Relaxed structures from a DFT study of SiH3 adsorbed on α-quartz SiO2(0001) with 9.7 geminal silanols per nm²

They can include metastable forms and reference structures, such as a clean host or a free molecule. Learned potentials proposed many of the starting structures, and made any amorphous part.

A slab (H31O84Si36, net moment 1 μB), relaxed in r2SCAN+rVV10 with the first 56 atoms held:
151
Lattice="12.8783 0 0 -6.4392 11.153 0 0 0 26" pbc="T T F"
O 4.898 0.035 5
H 0.004 0.703 5.009
O 0.299 1.628 5
H 8.283 2.296 5.009
O 8.578 3.221 5
H 3.683 3.89 5.009
O 3.978 4.815 5
H -0.916 5.483 5.009
O -0.621 6.408 5
H 7.363 7.076 5.009
O 7.658 8.001 5
H 2.764 8.669 5.009
O 3.058 9.595 5
H -1.836 10.263 5.009
H 6.634 0.006 5.192
H 2.035 1.599 5.192
H 10.314 3.192 5.192
H 5.714 4.786 5.192
H 1.115 6.379 5.192
H -3.485 7.972 5.192
H 4.794 9.565 5.192
O 7.541 0.274 5.441
O 2.942 1.867 5.441
O -1.658 3.46 5.441
O 6.621 5.053 5.441
O 2.022 6.647 5.441
O -2.578 8.24 5.441
O 5.701 9.833 5.441
Si 4.106 0.968 6.098
Si -0.493 2.562 6.098
Si 7.786 4.155 6.098
Si 3.187 5.748 6.098
Si -1.413 7.341 6.098
Si 6.866 8.935 6.098
Si 2.267 10.528 6.098
O 9.677 0.513 6.697
O 5.077 2.107 6.697
O 0.478 3.7 6.697
O 8.757 5.293 6.697
O 4.157 6.887 6.697
O -0.442 8.48 6.697
O -5.042 10.073 6.697
O -0.869 1.538 7.291
O 7.41 3.131 7.291
O 2.81 4.724 7.291
O -1.789 6.317 7.291
O 6.49 7.911 7.291
O 1.891 9.504 7.291
O -2.709 11.097 7.291
Si 10.744 0.739 7.89
Si 6.144 2.333 7.89
Si 1.545 3.926 7.89
Si -3.054 5.519 7.89
Si 5.224 7.113 7.89
Si 0.625 8.706 7.89
Si -3.974 10.299 7.89
O 6.616 0.913 8.485
O 2.017 2.506 8.485
O 10.296 4.099 8.486
O 5.7 5.693 8.483
O 1.097 7.286 8.484
O -3.502 8.879 8.486
O 4.777 10.472 8.485
O 10.065 1.573 9.095
O 5.467 3.168 9.095
O 0.868 4.761 9.096
O 9.146 6.354 9.095
O 4.546 7.947 9.096
O -0.053 9.541 9.096
O -4.652 11.134 9.095
Si 1.748 1.475 9.7
Si 10.026 3.067 9.7
Si 5.43 4.663 9.697
Si 0.829 6.255 9.699
Si -3.772 7.848 9.7
Si 4.508 9.441 9.699
Si -0.092 11.035 9.7
O 4.896 0.091 10.378
O 0.295 1.682 10.377
O 8.573 3.275 10.376
O 3.977 4.875 10.37
O -0.623 6.463 10.376
O 7.655 8.055 10.378
O 3.056 9.649 10.376
O 7.491 0.12 10.817
O 2.89 1.712 10.819
O -1.711 3.303 10.819
O 6.571 4.9 10.818
O 1.972 6.496 10.816
O -2.628 8.085 10.818
O 5.651 9.679 10.817
Si 4.188 1.033 11.487
Si -0.412 2.623 11.486
Si 7.868 4.218 11.485
Si 3.269 5.812 11.481
Si -1.33 7.405 11.485
Si 6.948 8.998 11.486
Si 2.349 10.592 11.484
O 9.858 0.534 11.988
O 5.256 2.13 11.992
O 0.654 3.719 11.991
O 8.94 5.312 11.988
O 4.338 6.905 11.994
O -0.261 8.501 11.988
O -4.86 10.093 11.989
O 3.738 0.204 12.8
O -0.861 1.794 12.8
O 7.418 3.391 12.799
O 2.818 4.975 12.786
O -1.779 6.577 12.799
O 6.497 8.173 12.8
O 1.899 9.765 12.799
Si 10.767 0.89 13.284
Si 6.169 2.484 13.285
Si 1.571 4.074 13.282
Si -3.029 5.67 13.283
Si 5.251 7.263 13.286
Si 0.651 8.857 13.282
Si -3.95 10.45 13.284
O 6.912 1.232 13.992
O 2.31 2.823 13.993
O -2.287 4.421 13.995
O 6.001 6.014 13.991
O 1.396 7.606 13.989
O -3.208 9.199 13.994
O 5.066 10.792 13.996
H 6.502 0.366 14.184
H 1.899 1.956 14.185
H 10.181 3.553 14.184
H 5.587 5.153 14.198
H 0.986 6.741 14.187
H -3.617 8.331 14.183
H 4.657 9.924 14.186
O 1.565 0.192 14.293
H 8.889 1.593 14.284
O 9.843 1.789 14.291
H 4.293 3.192 14.289
O 5.249 3.378 14.3
H -0.31 4.776 14.282
O 0.645 4.971 14.292
H 7.97 6.372 14.283
O 8.924 6.568 14.29
H 3.372 7.958 14.287
O 4.325 8.157 14.297
H -1.227 9.556 14.286
O -0.273 9.751 14.293
H -5.828 11.149 14.286
H 3.453 5.446 15.477
Si 2.922 5.478 16.863
H 1.959 6.594 17.025
H 2.318 4.173 17.223

A slab (H31O84Si36, net moment 1 μB), relaxed in r2SCAN+rVV10 with the first 56 atoms held:
151
Lattice="12.8783 0 0 -6.4392 11.153 0 0 0 26" pbc="T T F"
O 4.898 0.035 5
H 0.004 0.703 5.009
O 0.299 1.628 5
H 8.283 2.296 5.009
O 8.578 3.221 5
H 3.683 3.89 5.009
O 3.978 4.815 5
H -0.916 5.483 5.009
O -0.621 6.408 5
H 7.363 7.076 5.009
O 7.658 8.001 5
H 2.764 8.669 5.009
O 3.058 9.595 5
H -1.836 10.263 5.009
H 6.634 0.006 5.192
H 2.035 1.599 5.192
H 10.314 3.192 5.192
H 5.714 4.786 5.192
H 1.115 6.379 5.192
H -3.485 7.972 5.192
H 4.794 9.565 5.192
O 7.541 0.274 5.441
O 2.942 1.867 5.441
O -1.658 3.46 5.441
O 6.621 5.053 5.441
O 2.022 6.647 5.441
O -2.578 8.24 5.441
O 5.701 9.833 5.441
Si 4.106 0.968 6.098
Si -0.493 2.562 6.098
Si 7.786 4.155 6.098
Si 3.187 5.748 6.098
Si -1.413 7.341 6.098
Si 6.866 8.935 6.098
Si 2.267 10.528 6.098
O 9.677 0.513 6.697
O 5.077 2.107 6.697
O 0.478 3.7 6.697
O 8.757 5.293 6.697
O 4.157 6.887 6.697
O -0.442 8.48 6.697
O -5.042 10.073 6.697
O -0.869 1.538 7.291
O 7.41 3.131 7.291
O 2.81 4.724 7.291
O -1.789 6.317 7.291
O 6.49 7.911 7.291
O 1.891 9.504 7.291
O -2.709 11.097 7.291
Si 10.744 0.739 7.89
Si 6.144 2.333 7.89
Si 1.545 3.926 7.89
Si -3.054 5.519 7.89
Si 5.224 7.113 7.89
Si 0.625 8.706 7.89
Si -3.974 10.299 7.89
O 6.621 0.914 8.483
O 2.017 2.506 8.484
O 10.296 4.099 8.486
O 5.696 5.693 8.484
O 1.096 7.286 8.485
O -3.502 8.879 8.485
O 4.777 10.472 8.486
O 10.066 1.574 9.095
O 5.466 3.167 9.096
O 0.866 4.761 9.095
O 9.146 6.354 9.095
O 4.545 7.947 9.095
O -0.052 9.541 9.095
O -4.651 11.134 9.096
Si 1.748 1.476 9.699
Si 10.027 3.068 9.7
Si 5.427 4.662 9.699
Si 0.827 6.255 9.7
Si -3.772 7.848 9.7
Si 4.506 9.441 9.7
Si -0.09 11.037 9.697
O 4.896 0.096 10.368
O 0.296 1.682 10.376
O 8.575 3.276 10.377
O 3.976 4.869 10.376
O -0.624 6.464 10.378
O 7.655 8.055 10.377
O 3.054 9.649 10.376
O 7.49 0.119 10.819
O 2.892 1.716 10.816
O -1.708 3.305 10.818
O 6.571 4.899 10.817
O 1.971 6.492 10.817
O -2.629 8.085 10.819
O 5.648 9.676 10.819
Si 4.189 1.032 11.48
Si -0.41 2.625 11.485
Si 7.868 4.219 11.485
Si 3.269 5.811 11.484
Si -1.331 7.406 11.487
Si 6.946 8.995 11.486
Si 2.348 10.591 11.486
O 9.859 0.532 11.989
O 5.257 2.125 11.993
O 0.66 3.72 11.989
O 8.938 5.313 11.989
O 4.338 6.907 11.988
O -0.264 8.502 11.992
O -4.866 10.092 11.992
O 3.738 0.193 12.785
O -0.86 1.797 12.799
O 7.416 3.393 12.799
O 2.82 4.984 12.798
O -1.781 6.577 12.8
O 6.498 8.166 12.799
O 1.899 9.763 12.799
Si 10.769 0.89 13.283
Si 6.171 2.482 13.285
Si 1.572 4.076 13.283
Si -3.03 5.669 13.284
Si 5.247 7.262 13.284
Si 0.65 8.856 13.285
Si -3.948 10.447 13.282
O 6.922 1.233 13.989
O 2.316 2.826 13.99
O -2.289 4.419 13.994
O 5.986 6.011 13.995
O 1.393 7.604 13.991
O -3.21 9.195 13.992
O 5.072 10.793 13.994
H 6.507 0.373 14.197
H 1.908 1.96 14.188
H 10.18 3.55 14.183
H 5.577 5.143 14.185
H 0.984 6.737 14.183
H -3.621 8.328 14.184
H 4.662 9.925 14.184
O 1.567 0.192 14.292
H 8.891 1.591 14.284
O 9.845 1.787 14.291
H 4.292 3.176 14.287
O 5.246 3.375 14.297
H -0.306 4.775 14.286
O 0.648 4.97 14.294
H 7.969 6.369 14.285
O 8.923 6.565 14.293
H 3.37 7.964 14.284
O 4.324 8.16 14.291
H -1.226 9.562 14.29
O -0.27 9.749 14.301
H -5.827 11.15 14.283
H 4.383 0.671 15.475
Si 3.873 0.707 16.868
H 2.927 1.836 17.044
H -3.18 10.562 17.238

A slab (H31O84Si36, net moment 1 μB), relaxed in r2SCAN+rVV10 with the first 56 atoms held:
151
Lattice="12.8783 0 0 -6.4392 11.153 0 0 0 26" pbc="T T F"
O 4.898 0.035 5
H 0.004 0.703 5.009
O 0.299 1.628 5
H 8.283 2.296 5.009
O 8.578 3.221 5
H 3.683 3.89 5.009
O 3.978 4.815 5
H -0.916 5.483 5.009
O -0.621 6.408 5
H 7.363 7.076 5.009
O 7.658 8.001 5
H 2.764 8.669 5.009
O 3.058 9.595 5
H -1.836 10.263 5.009
H 6.634 0.006 5.192
H 2.035 1.599 5.192
H 10.314 3.192 5.192
H 5.714 4.786 5.192
H 1.115 6.379 5.192
H -3.485 7.972 5.192
H 4.794 9.565 5.192
O 7.541 0.274 5.441
O 2.942 1.867 5.441
O -1.658 3.46 5.441
O 6.621 5.053 5.441
O 2.022 6.647 5.441
O -2.578 8.24 5.441
O 5.701 9.833 5.441
Si 4.106 0.968 6.098
Si -0.493 2.562 6.098
Si 7.786 4.155 6.098
Si 3.187 5.748 6.098
Si -1.413 7.341 6.098
Si 6.866 8.935 6.098
Si 2.267 10.528 6.098
O 9.677 0.513 6.697
O 5.077 2.107 6.697
O 0.478 3.7 6.697
O 8.757 5.293 6.697
O 4.157 6.887 6.697
O -0.442 8.48 6.697
O -5.042 10.073 6.697
O -0.869 1.538 7.291
O 7.41 3.131 7.291
O 2.81 4.724 7.291
O -1.789 6.317 7.291
O 6.49 7.911 7.291
O 1.891 9.504 7.291
O -2.709 11.097 7.291
Si 10.744 0.739 7.89
Si 6.144 2.333 7.89
Si 1.545 3.926 7.89
Si -3.054 5.519 7.89
Si 5.224 7.113 7.89
Si 0.625 8.706 7.89
Si -3.974 10.299 7.89
O 6.616 0.913 8.486
O 2.017 2.506 8.485
O 10.296 4.099 8.485
O 5.696 5.693 8.485
O 1.097 7.286 8.486
O -3.498 8.879 8.482
O 4.778 10.472 8.484
O 10.065 1.574 9.095
O 5.466 3.168 9.095
O 0.865 4.76 9.095
O 9.147 6.354 9.096
O 4.547 7.948 9.096
O -0.054 9.541 9.095
O -4.652 11.133 9.096
Si 1.748 1.475 9.699
Si 10.027 3.068 9.7
Si 5.427 4.662 9.7
Si 0.826 6.254 9.699
Si -3.769 7.85 9.697
Si 4.508 9.442 9.699
Si -0.093 11.034 9.7
O 4.894 0.088 10.376
O 0.296 1.682 10.376
O 8.576 3.278 10.378
O 3.975 4.87 10.377
O -0.626 6.462 10.375
O 7.657 8.062 10.369
O 3.056 9.65 10.376
O 7.489 0.118 10.818
O 2.891 1.712 10.818
O -1.708 3.305 10.817
O 6.57 4.899 10.818
O 1.968 6.49 10.819
O -2.628 8.086 10.818
O 5.652 9.682 10.817
Si 4.188 1.031 11.485
Si -0.41 2.624 11.484
Si 7.868 4.219 11.487
Si 3.266 5.81 11.486
Si -1.331 7.404 11.485
Si 6.949 8.998 11.482
Si 2.349 10.592 11.484
O 9.856 0.536 11.987
O 5.259 2.126 11.988
O 0.659 3.719 11.988
O 8.935 5.316 11.993
O 4.33 6.909 11.992
O -0.259 8.498 11.988
O -4.862 10.09 11.997
O 3.737 0.205 12.799
O -0.861 1.797 12.798
O 7.417 3.39 12.799
O 2.818 4.981 12.799
O -1.781 6.577 12.799
O 6.497 8.157 12.785
O 1.901 9.763 12.798
Si 10.769 0.89 13.281
Si 6.169 2.482 13.283
Si 1.568 4.076 13.284
Si -3.029 5.669 13.285
Si 5.25 7.257 13.282
Si 0.652 8.856 13.283
Si -3.948 10.449 13.288
O 6.911 1.232 13.992
O 2.308 2.826 13.997
O -2.286 4.417 13.991
O 5.987 6.004 13.989
O 1.393 7.607 13.995
O -3.198 9.201 13.994
O 5.072 10.789 13.984
H 6.502 0.364 14.182
H 1.9 1.958 14.186
H 10.183 3.551 14.183
H 5.576 5.138 14.182
H 0.984 6.739 14.183
H -3.613 8.34 14.198
H 4.662 9.924 14.181
O 1.569 0.196 14.297
H 8.892 1.589 14.286
O 9.846 1.783 14.293
H 4.289 3.18 14.285
O 5.243 3.376 14.292
H -0.31 4.779 14.283
O 0.644 4.975 14.29
H 7.975 6.375 14.294
O 8.93 6.563 14.301
H 3.375 7.962 14.287
O 4.33 8.154 14.298
H -1.227 9.558 14.283
O -0.273 9.754 14.29
H -5.823 11.145 14.295
H 7.095 8.576 15.427
Si 6.719 8.81 16.843
H 5.696 9.879 16.94
H -4.96 9.122 17.658

A slab (H31O84Si36, net moment 1 μB), relaxed in r2SCAN+rVV10 with the first 56 atoms held:
151
Lattice="12.8783 0 0 -6.4392 11.153 0 0 0 26" pbc="T T F"
O 4.898 0.035 5
H 0.004 0.703 5.009
O 0.299 1.628 5
H 8.283 2.296 5.009
O 8.578 3.221 5
H 3.683 3.89 5.009
O 3.978 4.815 5
H -0.916 5.483 5.009
O -0.621 6.408 5
H 7.363 7.076 5.009
O 7.658 8.001 5
H 2.764 8.669 5.009
O 3.058 9.595 5
H -1.836 10.263 5.009
H 6.634 0.006 5.192
H 2.035 1.599 5.192
H 10.314 3.192 5.192
H 5.714 4.786 5.192
H 1.115 6.379 5.192
H -3.485 7.972 5.192
H 4.794 9.565 5.192
O 7.541 0.274 5.441
O 2.942 1.867 5.441
O -1.658 3.46 5.441
O 6.621 5.053 5.441
O 2.022 6.647 5.441
O -2.578 8.24 5.441
O 5.701 9.833 5.441
Si 4.106 0.968 6.098
Si -0.493 2.562 6.098
Si 7.786 4.155 6.098
Si 3.187 5.748 6.098
Si -1.413 7.341 6.098
Si 6.866 8.935 6.098
Si 2.267 10.528 6.098
O 9.677 0.513 6.697
O 5.077 2.107 6.697
O 0.478 3.7 6.697
O 8.757 5.293 6.697
O 4.157 6.887 6.697
O -0.442 8.48 6.697
O -5.042 10.073 6.697
O -0.869 1.538 7.291
O 7.41 3.131 7.291
O 2.81 4.724 7.291
O -1.789 6.317 7.291
O 6.49 7.911 7.291
O 1.891 9.504 7.291
O -2.709 11.097 7.291
Si 10.744 0.739 7.89
Si 6.144 2.333 7.89
Si 1.545 3.926 7.89
Si -3.054 5.519 7.89
Si 5.224 7.113 7.89
Si 0.625 8.706 7.89
Si -3.974 10.299 7.89
O 6.616 0.913 8.486
O 2.017 2.506 8.484
O 10.296 4.099 8.485
O 5.696 5.693 8.485
O 1.097 7.286 8.486
O -3.498 8.879 8.483
O 4.777 10.472 8.484
O 10.065 1.574 9.095
O 5.466 3.168 9.095
O 0.866 4.761 9.095
O 9.147 6.354 9.095
O 4.547 7.948 9.096
O -0.053 9.541 9.095
O -4.652 11.133 9.096
Si 1.748 1.475 9.699
Si 10.027 3.068 9.699
Si 5.427 4.662 9.7
Si 0.827 6.254 9.7
Si -3.769 7.849 9.697
Si 4.508 9.442 9.699
Si -0.092 11.035 9.7
O 4.896 0.089 10.378
O 0.296 1.682 10.376
O 8.576 3.278 10.378
O 3.975 4.869 10.377
O -0.625 6.462 10.376
O 7.656 8.061 10.37
O 3.057 9.65 10.376
O 7.491 0.119 10.818
O 2.892 1.713 10.817
O -1.708 3.305 10.817
O 6.57 4.899 10.818
O 1.969 6.49 10.819
O -2.628 8.086 10.818
O 5.652 9.682 10.816
Si 4.188 1.032 11.486
Si -0.41 2.625 11.484
Si 7.868 4.22 11.486
Si 3.267 5.81 11.487
Si -1.331 7.404 11.485
Si 6.949 8.998 11.482
Si 2.35 10.592 11.485
O 9.858 0.535 11.989
O 5.259 2.127 11.989
O 0.659 3.72 11.988
O 8.936 5.316 11.992
O 4.333 6.906 11.992
O -0.259 8.499 11.988
O -4.861 10.091 11.994
O 3.736 0.208 12.8
O -0.86 1.798 12.799
O 7.418 3.391 12.8
O 2.819 4.98 12.8
O -1.78 6.577 12.799
O 6.497 8.161 12.786
O 1.9 9.764 12.799
Si 10.77 0.89 13.282
Si 6.169 2.484 13.284
Si 1.568 4.076 13.284
Si -3.029 5.67 13.285
Si 5.25 7.261 13.283
Si 0.65 8.857 13.282
Si -3.948 10.449 13.286
O 6.911 1.233 13.994
O 2.306 2.825 13.996
O -2.286 4.418 13.991
O 5.988 6.01 13.995
O 1.391 7.607 13.994
O -3.196 9.201 13.99
O 5.076 10.792 13.988
H 6.501 0.365 14.183
H 1.896 1.958 14.186
H 10.182 3.552 14.184
H 5.578 5.143 14.186
H 0.982 6.74 14.183
H -3.611 8.34 14.198
H 4.666 9.927 14.186
O 1.565 0.188 14.299
H 8.892 1.589 14.286
O 9.846 1.784 14.294
H 4.291 3.183 14.286
O 5.244 3.379 14.293
H -0.31 4.779 14.284
O 0.644 4.975 14.291
H 7.974 6.378 14.289
O 8.929 6.564 14.3
H 3.37 7.966 14.281
O 4.325 8.159 14.293
H -1.229 9.559 14.282
O -0.275 9.755 14.29
H -5.828 11.142 14.286
H 7.146 8.616 15.476
Si 6.643 8.7 16.87
H 5.713 9.846 17.017
H 6.012 7.422 17.278
